Relaxed structures: amorphous Al60Mg34Ti6 oxide

A learned potential made each cell by melting and quenching, and set its density. DFT then relaxed only the atoms.

A cell of the glass (Al20Mg11O45Ti2), relaxed in r2SCAN:
78
Lattice="9.6921 0 0 0 9.6921 0 0 0 9.6921" pbc="T T T"
O 9.498 6.731 0.186
Al 6.705 0.411 0.254
Mg 0.978 9.197 0.535
O 2.793 8.235 0.639
Al 1.487 2.395 0.719
Mg 0.907 5.228 0.802
O 7.859 8.92 0.808
Mg 8.416 2.6 1.045
Mg 3.96 3.667 0.981
O 0.382 1.276 1.417
Al 8.652 7.527 1.449
O 5.197 0.117 1.536
Al 6.866 5.156 1.498
O 2.13 3.702 1.715
Al 3.846 8.728 1.942
O 7.156 1.54 2.039
O 5.225 4.772 1.998
O 8.14 4.125 2.115
O 0.22 8.403 2.331
O 7.497 6.561 2.351
Mg 8.731 0.372 2.571
O 0.679 5.548 2.741
O 4.655 7.478 2.851
Al 6.054 0.655 3.048
O 2.719 9.532 3.135
Al 4.611 5.793 3.311
Al 1.849 4.188 3.393
Ti 8.887 4.917 3.625
Al 1.156 8.877 3.743
Mg 6.548 7.521 3.774
O 7.239 9.284 3.842
O 3.197 5.128 3.962
O 0.154 0.579 4.258
O 2.668 2.671 4.294
O 4.906 0.914 4.396
Al 3.153 1.016 4.411
O 0.435 3.797 4.4
O 5.694 5.989 4.686
O 7.613 4.026 4.854
O 8.415 6.445 4.882
O 1.499 7.563 4.872
Mg 8.385 0.089 5.426
Mg 0.985 2.257 5.5
Mg 3.559 3.958 5.582
Al 7 5.532 5.739
Al 0.113 7.027 5.84
Mg 3.263 7.336 5.839
O 2.251 0.523 5.87
O 6.955 1.307 6.043
Al 7.53 2.973 6.245
O 4.96 8.457 6.179
Ti 5.354 0.614 6.436
O 3.294 5.583 6.61
O 9.451 8.598 6.57
O 9.116 2.388 6.735
O 4.413 2.066 6.83
O 6.524 4.253 7
O 2.141 3.34 7.149
O 0.305 5.765 7.059
Al 1.344 9.299 7.101
O 7.009 6.728 7.177
Al 1.879 5.073 7.512
O 2.428 8.028 7.6
Al 5.761 7.87 7.667
Al 3.461 2.706 8.157
O 5.925 9.512 8.311
Al 9.311 1.907 8.394
Al 5.69 5.105 8.369
Mg 8.503 6.109 8.388
O 0.782 0.565 8.477
O 4.825 6.754 8.661
O 4.555 3.895 8.865
Al 3.083 7.144 8.968
O 7.73 1.678 9.136
O 2.271 5.593 9.163
O 0.247 3.28 9.451
O 7.047 5.216 9.48
O 3.015 2 9.68

A cell of the glass (Al20Mg12O46Ti2), relaxed in r2SCAN:
80
Lattice="9.7728 0 0 0 9.7728 0 0 0 9.7728" pbc="T T T"
O 9.009 3.121 0.132
Mg 5.562 2.139 0.265
O 2.814 4.001 0.281
Mg 6.84 8.636 0.254
Al 2.817 0.672 0.399
Mg 3.975 7.347 0.447
Mg 8.762 1.231 0.584
Al 0.972 3.501 0.579
O 0.133 6.77 0.827
O 2.593 8.763 0.788
O 1.457 1.768 0.913
Mg 6.16 5.407 1.053
O 8.595 9.068 1.194
Mg 0.732 8.58 1.45
O 3.732 1.065 1.936
O 5.631 3.314 1.948
O 4.295 5.98 1.885
Mg 3.788 4.016 1.974
O 0.538 4.439 2.067
O 6.048 9.01 2.13
Al 9.205 5.861 2.177
O 7.516 5.658 2.445
O 7.853 1.46 2.506
Al 7.694 9.465 2.665
Al 4.706 0.004 2.946
O 0.91 0.257 2.888
Al 2.209 1.492 2.851
Al 6.616 2.497 3.152
O 2.526 3.237 3.284
Al 4.138 6.668 3.463
O 3.834 8.416 3.727
Ti 1.34 4.828 3.824
O 0.11 6.302 3.79
O 5.598 1.181 3.978
O 8.453 8.881 4.149
O 2.829 5.774 4.305
Al 0.052 0.166 4.375
Mg 7.067 5.471 4.431
O 2.808 0.967 4.495
O 7.208 3.397 4.562
O 5.216 6.055 4.662
Al 2.968 9.058 5.221
Mg 2.712 2.813 5.347
O 0.926 3.985 5.28
O 9.495 1.473 5.497
Mg 9.369 7.386 5.515
O 1.044 9.081 5.613
Al 5.363 1.161 5.706
Al 8.074 2.472 5.785
Al 3.951 6.006 5.997
O 7.751 6.418 6.076
O 3.029 7.509 6.217
O 4.435 2.452 6.435
O 4.266 9.738 6.356
O 6.944 1.236 6.455
Al 0.748 0.616 6.984
O 1.861 2.047 7.043
O 3.146 4.663 7.011
Mg 0.613 3.588 7.109
O 8.444 3.453 7.156
O 5.331 5.846 7.181
Al 3.389 1.127 7.465
Mg 5.026 3.938 7.522
O 0.427 7.23 7.556
Ti 6.858 6.699 7.672
Al 2.089 7.816 7.683
Al 7.558 0.401 7.898
O 7.189 8.476 7.892
O 2.136 9.569 7.952
O 9.249 0.66 8.153
O 0.85 4.702 8.717
Al 2.6 5.023 8.658
Al 7.92 3.862 8.769
O 8.077 5.66 8.794
O 2.806 6.712 8.837
Al 9.732 6.269 8.936
O 3.995 1.379 9.071
O 6.191 3.749 9.06
O 6.901 0.868 9.45
O 5.857 7.001 9.634

A cell of the glass (Al20Mg11O45Ti2), relaxed in r2SCAN:
78
Lattice="9.6921 0 0 0 9.6921 0 0 0 9.6921" pbc="T T T"
O 9.243 6.975 0.329
O 2.398 4.558 0.439
Al 8.604 8.535 0.824
O 9.483 0.344 0.983
Al 1.134 3.478 1.117
Mg 6.659 3.702 1.149
O 9.308 4.365 1.138
O 7.032 5.649 1.33
Mg 3.283 8.645 1.391
Al 6.081 0.383 1.486
O 1.715 1.881 1.615
O 4.714 3.806 1.588
O 2.147 6.98 1.684
O 7.049 1.854 1.845
O 7.025 8.497 1.757
Mg 3.298 5.331 2.099
O 4.526 0.348 2.269
Al 6.381 6.894 2.347
Al 0.655 0.626 2.532
Al 9.412 4.809 2.843
O 4.652 6.789 2.755
O 1.357 4.077 2.967
O 9.573 8.663 3.139
O 2.171 9.322 3.091
Al 1.339 7.522 3.196
Al 7.799 2.236 3.439
Mg 4.805 3.029 3.511
O 8.067 4.002 3.64
O 9.673 6.31 3.627
Al 3.618 0.447 3.787
O 9.454 1.622 3.753
O 7.041 6.893 3.997
O 3.697 4.657 4.104
O 3.163 2.098 4.247
O 6.316 1.999 4.356
Al 3.991 6.388 4.389
Al 2.25 3.608 4.466
Ti 8.417 7.986 4.464
O 2.348 7.009 4.612
O 4.76 9.417 4.918
Mg 7.783 5.38 5.06
O 7.864 9.62 5.119
Al 6.23 0.686 5.614
Mg 9.389 1.079 5.731
O 4.786 6.687 5.89
O 8.964 7.006 5.934
O 1.375 4.076 6.001
Mg 1.192 6.219 6.076
O 6.703 4.705 6.46
Al 4.593 8.373 6.476
O 6.142 9.088 6.923
O 6.044 1.911 6.991
O 8.759 2.577 6.969
O 3.395 9.487 7.084
O 0.571 0.209 7.242
Al 7.098 3.239 7.374
Al 0.424 3.619 7.534
Ti 5.583 5.872 7.558
O 1.463 7.27 7.775
Al 1.934 8.956 7.816
Mg 9.039 7.398 7.887
Mg 4.731 0.964 8.086
O 9.62 5.153 8.222
O 4.836 7.465 8.232
O 4.625 4.674 8.413
O 7.163 6.615 8.408
Al 6.408 8.415 8.54
Mg 9.14 0.994 8.715
O 8.096 8.982 8.825
O 0.896 2.556 8.974
O 7.316 3.825 9.027
O 3.623 2.148 9.134
O 5.63 0.004 9.542
O 2.284 9.388 9.521
Al 8.229 5.409 9.567
Mg 1.36 6.287 9.57
Al 2.15 1.411 9.665
Al 3.926 3.747 9.684

A cell of the glass (Al20Mg11O45Ti2), relaxed in r2SCAN:
78
Lattice="9.6921 0 0 0 9.6921 0 0 0 9.6921" pbc="T T T"
O 6.723 6.18 0.053
O 3.571 6.232 0.616
Ti 9.45 9.502 0.551
Al 5.22 5.499 0.735
Mg 7.089 2.177 0.898
O 7.962 3.877 1.038
O 0.63 5.106 1.01
Al 3.66 1.075 1.351
O 7.988 0.558 1.498
O 3.765 9.003 1.487
Al 2.214 5.606 1.603
O 5.32 1.579 1.662
Mg 5.858 9.112 1.677
Al 9.251 4.205 2.112
O 0.227 8.822 2.223
O 2.877 4.135 2.352
O 5.583 5.453 2.473
O 7.289 7.784 2.522
O 2.481 1.262 2.6
Mg 2.176 8.795 2.787
Al 8.265 9.238 3.008
Al 2.031 2.815 3.149
O 0.256 2.929 3.108
Al 7.099 6.175 3.087
O 1.891 6.581 3.086
O 8.8 5.471 3.285
Mg 5.695 1.904 3.565
O 6.653 0.16 3.685
Mg 4.031 4.92 3.802
O 7.444 2.877 4.117
Al 0.532 6.203 4.173
O 9.18 0.425 4.386
Al 8.99 2.18 4.454
O 5.041 3.462 4.596
O 2.328 3.139 4.814
O 6.692 5.822 4.836
O 2.113 8.896 4.84
O 4.519 0.809 5.121
Al 6.595 4.011 5.137
O 9.326 7.435 5.067
Al 6.045 9.541 5.262
O 4.943 8.138 5.379
Al 0.44 8.974 5.361
O 1.058 5.219 5.614
Mg 3.837 2.457 5.762
O 3.981 5.702 5.78
Al 3.524 9.165 5.824
Al 5.473 6.602 5.965
O 9.392 2.621 6.109
Al 1.292 3.379 6.234
Mg 8.239 6.185 6.414
O 6.935 0.3 6.647
Al 2.456 5.715 6.684
O 6.954 4.258 6.833
O 2.069 1.825 6.933
O 0.458 9.228 7.093
O 6.616 7.061 7.177
Mg 8.485 1.25 7.491
O 4.725 2.489 7.464
O 2.397 4.167 7.581
O 2.246 7.1 7.644
O 3.525 9.436 7.605
Mg 5.531 0.616 8.047
O 9.318 6.258 8
Al 6.127 3.39 8.081
Al 0.627 7.701 8.149
Ti 1.837 0.684 8.251
Al 3.535 3.21 8.578
O 7.011 2.025 8.678
Al 6.897 7.658 8.801
O 0.209 1.256 9.087
O 8.519 8.398 9.132
O 4.964 4.101 9.308
Mg 3.478 8.038 9.334
O 5.679 8.786 9.337
O 3.017 1.784 9.516
O 1.468 8.713 9.459
Mg 8.616 5.367 9.556

A cell of the glass (Al20Mg12O46Ti2), relaxed in r2SCAN:
80
Lattice="9.7728 0 0 0 9.7728 0 0 0 9.7728" pbc="T T T"
O 2.37 5.429 0.434
Al 6.036 8.26 0.375
O 1.304 2.64 0.644
O 5.316 4.875 0.648
O 8.835 5.029 0.589
Al 8.766 6.744 0.553
Mg 7.847 1.087 0.707
O 4.133 2.186 0.775
Al 3.999 5.976 0.848
O 7.281 2.986 0.896
Mg 0.745 8.883 0.93
Al 5.445 3.225 1.261
Al 1.679 4.175 1.51
Mg 2.665 1.157 1.66
Al 8.268 4.129 2.014
O 9.006 7.719 2.027
O 6.313 8.04 2.081
O 1.056 0.196 2.468
O 4.111 6.578 2.511
O 7.597 0.624 2.575
O 0.253 4.122 2.617
O 2.889 4.329 2.809
Al 7.788 8.715 2.826
O 5.524 2.849 3.038
O 7.444 5.449 2.98
Ti 5.624 6.766 3.354
O 8.043 3.025 3.544
O 3.023 1.248 3.72
Al 6.718 1.714 3.694
Mg 9.055 6.547 3.828
Mg 3.786 2.983 3.984
Al 1.382 0.557 4.141
Al 2.291 5.372 4.149
Al 0.018 3.35 4.245
O 1.139 6.659 4.212
O 7.753 8.019 4.428
Al 7.183 4.386 4.516
O 5.026 7.942 4.635
O 5.996 0.521 4.836
O 5.742 5.427 4.769
O 0.112 1.659 4.931
O 1.613 3.839 4.927
Mg 3.984 9.696 4.875
O 8.891 4.804 5.12
O 2.059 9.117 5.251
O 3.161 6.149 5.492
Al 6.58 8.704 5.597
O 6.817 3.063 5.7
Al 1.753 7.463 5.836
O 3.868 3.152 5.982
Al 4.831 6.328 6.056
Mg 8.359 1.752 6.352
Al 2.207 3.536 6.572
O 0.06 7.203 6.626
Al 9.399 5.474 6.703
Al 5.421 3.451 6.753
O 5.999 7.501 6.815
O 7.495 9.745 6.964
O 1.154 4.771 7.339
O 5.092 5.078 7.339
O 2.57 7.578 7.547
O 4.433 0.019 7.693
O 2.112 2.163 7.723
O 8.02 5.192 7.691
Al 6.094 0.551 7.959
O 5.746 2.286 8.039
O 9.123 2.432 8.086
Mg 8.914 8.42 8.064
Mg 6.45 6.159 8.176
Mg 1.595 6.223 8.579
Al 3.391 8.676 8.582
Mg 3.796 1.699 8.708
Ti 0.782 1.698 8.953
Mg 8.087 3.824 8.991
O 0.311 7.413 9.413
O 7.378 7.379 9.41
O 9.403 0.266 9.473
O 2.423 0.035 9.615
O 6.386 0.102 9.629
O 4.445 7.568 9.684

A cell of the glass (Al20Mg11O45Ti2), relaxed in r2SCAN:
78
Lattice="9.6921 0 0 0 9.6921 0 0 0 9.6921" pbc="T T T"
O 5.324 8.228 0.15
O 3.167 1.92 0.325
O 3.169 6.754 0.43
Al 7.064 7.809 0.371
Al 3.371 4.951 0.524
O 5.045 4.353 0.857
O 7.312 6.081 0.857
O 0.229 0.822 1.099
O 2.556 9.239 1.097
Al 3.977 8.154 1.427
O 9.428 3.879 1.494
O 0.353 7.078 1.515
Al 8.875 5.642 1.691
O 7.727 8.882 1.655
Al 9.554 8.857 1.854
O 4.897 0.083 2.029
O 6.388 2.315 1.966
O 2.653 4.578 2.062
Al 9.605 2.213 2.223
Mg 3.191 1.314 2.267
Ti 6.631 0.635 2.516
Al 5.262 3.578 2.484
Mg 2.073 6.374 2.492
O 3.782 7.251 2.943
O 8.399 1.429 3.309
O 1.42 1.883 3.262
O 4.111 2.693 3.496
O 5.778 4.953 3.503
O 8.519 5.964 3.452
O 0.375 8.862 3.545
Mg 2.331 3.729 3.848
Al 4.564 6.202 4.082
O 6.452 0.272 4.341
O 1.752 5.761 4.368
Al 7.079 5.848 4.402
Al 0.779 0.641 4.475
Mg 0.228 7.026 4.488
O 5.956 7.268 4.49
Al 7.855 1.282 5.128
Al 5.407 8.808 5.197
O 3.855 9.683 5.296
O 9.552 1.855 5.45
Mg 4.374 2.126 5.42
O 4.226 5.479 5.661
O 6.701 2.307 5.923
O 2.499 2.91 5.929
O 1.178 9.392 5.976
O 7.189 5.319 6.123
Mg 2.26 5.55 6.316
O 9.342 7.097 6.355
O 8.117 9.673 6.442
Al 0.848 2.759 6.552
Al 2.79 9.067 6.634
O 0.336 4.411 6.695
Al 5.491 4.957 6.776
O 5.523 8.482 6.922
Al 9.493 8.706 7.095
Al 8.803 5.593 7.165
O 2.711 7.369 7.231
O 4.891 3.308 7.288
Al 6.485 2.555 7.644
Al 6.866 9.301 7.649
O 3.205 0.38 8.053
Mg 3.111 2.797 8.115
O 1.036 2.184 8.263
O 5.504 5.796 8.307
Mg 4.402 7.361 8.27
O 6.268 1.039 8.487
O 7.338 3.784 8.562
O 7.859 8.238 8.583
O 0.796 8.89 8.586
O 2.466 4.554 8.769
O 9.46 5.777 8.829
Mg 0.512 3.985 9.133
Mg 1.37 7.002 9.088
Ti 1.723 0.631 9.41
Mg 4.662 0.619 9.533
Al 6.4 4.905 9.528
